Relaxed structures: P6/mmm TaB2(10-11) on Fm-3m SrCl2(111)

5 cells of TaB2(10-11) on 3 of SrCl2(111), with [4-51-3] along [1-21]; the film is strained by +0.3% and −4.2% in the plane and +1.1% along its normal. The learned potential PET-MAD placed the film on the substrate, for up to three pairs of terminations. DFT then relaxed up to 6 Å on each side of the interface, with the rest of the substrate held and the rest of the film rigid, and the same atoms of each slab alone.

The interface (60 B, 30 Cl, 15 Sr and 30 Ta atoms), relaxed in r2SCAN+rVV10:
135
Lattice="0 8.5269 0 -7.3845 -4.2634 0 0 0 44.8" pbc="T T F"
Cl -4.921 -2.839 6.71
Cl -7.383 1.424 6.71
Cl -2.46 1.424 6.71
Sr -4.925 2.84 7.812
Sr -0.002 2.84 7.812
Sr -2.464 7.103 7.812
Cl -4.922 0.001 8.812
Cl 0.001 0.001 8.812
Cl -2.461 4.264 8.812
Cl -2.463 -1.422 10.81
Cl -4.925 2.842 10.81
Cl -0.002 2.842 10.81
Sr -4.923 0 11.809
Sr 0 0 11.809
Sr -2.462 4.263 11.809
Cl -4.923 -2.842 12.814
Cl -2.462 1.421 12.814
Cl 0 5.685 12.814
Cl -4.923 0 14.824
Cl 0 0 14.824
Cl -2.462 4.263 14.824
Sr -4.923 -2.842 15.829
Sr -2.462 1.421 15.829
Sr 0 5.685 15.829
Cl -2.462 -1.421 16.834
Cl -4.923 2.842 16.834
Cl 0 2.842 16.834
Cl -4.923 -2.842 18.844
Cl -2.462 1.421 18.844
Cl 0 5.685 18.844
Sr -2.462 -1.421 19.849
Sr -4.923 2.842 19.849
Sr 0 2.842 19.849
Cl -4.922 -0.014 20.85
Cl -2.449 4.27 20.85
Cl -0.025 0.014 20.855
Cl -4.903 2.83 22.785
Cl -2.518 -1.452 22.875
Cl -0.001 2.906 22.874
Sr -0.051 0.029 23.813
Sr -4.944 0.018 23.872
Sr -2.488 4.273 23.873
Cl -2.474 1.428 24.689
Cl -7.273 1.565 24.749
Cl -4.992 5.516 24.75
B -0.411 0.234 26.985
B -4.857 1.074 27.03
B -3.361 3.665 27.03
B -1.945 6.207 27.05
B -6.351 -1.424 27.05
B -1.71 -0.727 27.278
B -0.228 1.84 27.281
B -4.654 2.684 27.287
Ta -2.548 1.468 27.362
Ta -7.003 2.307 27.367
Ta -5.502 4.907 27.367
Ta -4.03 -1.08 27.474
B -6.138 0.135 27.497
Ta -1.083 4.025 27.474
B -3.189 5.243 27.498
B -2.689 -0.144 29.108
B -7.116 0.705 29.103
B -1.222 2.396 29.108
B -5.649 3.258 29.067
B -4.171 5.805 29.103
Ta -6.286 -1.501 29.438
Ta -0.36 0.204 29.396
Ta -4.792 1.071 29.428
Ta -3.326 3.61 29.428
Ta -1.846 6.189 29.438
B -3.936 -1.139 29.781
B -2.466 1.421 29.775
B -6.894 2.279 29.763
B -0.984 3.974 29.781
B -5.424 4.825 29.763
B -6.402 -3.135 31.171
B -4.927 -0.571 31.172
B -3.447 1.987 31.18
B -1.972 4.548 31.172
B -0.489 7.107 31.171
Ta -2.578 -0.218 31.543
Ta -7.005 0.633 31.544
Ta -1.103 2.336 31.543
Ta -5.533 3.191 31.541
Ta -4.054 5.745 31.544
B -6.136 -1.577 31.896
B -0.228 0.129 31.896
B -4.659 0.981 31.896
B -3.182 3.539 31.896
B -1.705 6.097 31.896
B -7.107 -1.017 33.293
B -1.199 0.689 33.293
B -5.63 1.541 33.293
B -4.153 4.099 33.293
B -2.676 6.657 33.293
Ta -6.233 -3.226 33.645
Ta -4.756 -0.668 33.645
Ta -3.279 1.89 33.645
Ta -1.802 4.448 33.645
Ta -0.325 7.006 33.645
B -2.41 -0.317 33.995
B -6.841 0.535 33.995
B -0.933 2.241 33.995
B -5.364 3.094 33.995
B -3.887 5.652 33.995
B -4.871 -2.308 35.383
B -3.394 0.25 35.383
B -1.917 2.808 35.383
B -6.348 3.661 35.383
B -0.44 5.366 35.383
Ta -6.952 -1.106 35.734
Ta -1.044 0.6 35.734
Ta -5.475 1.452 35.734
Ta -3.998 4.01 35.734
Ta -2.521 6.568 35.734
B -6.114 -3.295 36.073
B -4.637 -0.737 36.073
B -3.16 1.821 36.073
B -1.683 4.38 36.073
B -0.206 6.937 36.073
B -7.063 -2.745 37.741
Ta -4.724 -2.392 37.726
B -5.586 -0.187 37.741
Ta -3.247 0.167 37.726
B -4.109 2.371 37.741
Ta -1.77 2.725 37.726
Ta -6.201 3.577 37.726
B -2.632 4.929 37.741
Ta -0.293 5.283 37.726
B -1.156 7.487 37.741
B -6.882 -1.145 38.151
B -0.975 0.56 38.151
B -5.405 1.413 38.151
B -3.929 3.971 38.151
B -2.452 6.529 38.151

The strained slab of P6/mmm TaB2(10-11) alone (60 B and 30 Ta atoms), relaxed in r2SCAN+rVV10:
90
Lattice="0 8.5269 0 -7.3845 -4.2634 0 0 0 25.6" pbc="T T F"
B -6.332 -1.468 7.205
B -0.427 0.24 7.213
B -4.852 1.095 7.205
B -3.378 3.654 7.213
B -1.904 6.211 7.214
B -6.147 0.134 7.421
B -1.715 -0.721 7.521
B -0.238 1.837 7.506
B -4.667 2.692 7.502
B -3.191 5.25 7.52
Ta -4.052 -1.076 7.646
Ta -2.57 1.482 7.648
Ta -7 2.328 7.647
Ta -1.089 4.039 7.647
Ta -5.526 4.888 7.648
B -2.697 -0.153 9.321
B -7.129 0.701 9.328
B -1.22 2.406 9.323
B -5.652 3.258 9.324
B -4.174 5.816 9.321
Ta -6.286 -1.491 9.645
Ta -0.378 0.215 9.647
Ta -4.81 1.066 9.646
Ta -3.333 3.623 9.647
Ta -1.855 6.182 9.649
B -3.952 -1.134 9.985
B -2.474 1.423 9.987
B -6.905 2.277 9.987
B -0.998 3.982 9.987
B -5.427 4.834 9.987
B -6.418 -3.119 11.386
B -4.942 -0.562 11.385
B -3.465 1.995 11.386
B -1.988 4.553 11.388
B -0.511 7.112 11.388
Ta -2.597 -0.211 11.757
Ta -7.028 0.642 11.758
Ta -1.119 2.347 11.757
Ta -5.55 3.2 11.757
Ta -4.073 5.758 11.757
B -6.156 -1.567 12.106
B -0.248 0.139 12.106
B -4.679 0.992 12.106
B -3.202 3.55 12.106
B -1.725 6.108 12.106
B -7.127 -1.006 13.504
B -1.219 0.699 13.504
B -5.65 1.552 13.504
B -4.173 4.11 13.504
B -2.696 6.668 13.504
Ta -6.253 -3.216 13.856
Ta -4.776 -0.658 13.856
Ta -3.299 1.9 13.856
Ta -1.822 4.458 13.856
Ta -0.345 7.016 13.856
B -2.43 -0.307 14.206
B -6.861 0.546 14.206
B -0.954 2.251 14.206
B -5.384 3.104 14.206
B -3.907 5.662 14.206
B -4.891 -2.297 15.594
B -3.414 0.261 15.594
B -1.937 2.819 15.594
B -6.368 3.671 15.594
B -0.461 5.377 15.594
Ta -6.972 -1.096 15.945
Ta -1.064 0.61 15.945
Ta -5.495 1.463 15.945
Ta -4.018 4.021 15.945
Ta -2.541 6.579 15.945
B -6.134 -3.284 16.283
B -4.657 -0.726 16.283
B -3.18 1.832 16.283
B -1.703 4.39 16.283
B -0.226 6.948 16.283
Ta -4.744 -2.381 17.937
Ta -3.267 0.177 17.937
Ta -1.79 2.735 17.937
Ta -6.221 3.588 17.937
Ta -0.313 5.293 17.937
B -7.083 -2.735 17.951
B -5.606 -0.177 17.951
B -4.13 2.381 17.951
B -2.653 4.939 17.951
B -1.176 7.497 17.951
B -6.902 -1.135 18.362
B -0.995 0.571 18.362
B -5.426 1.423 18.362
B -3.949 3.981 18.362
B -2.472 6.539 18.362
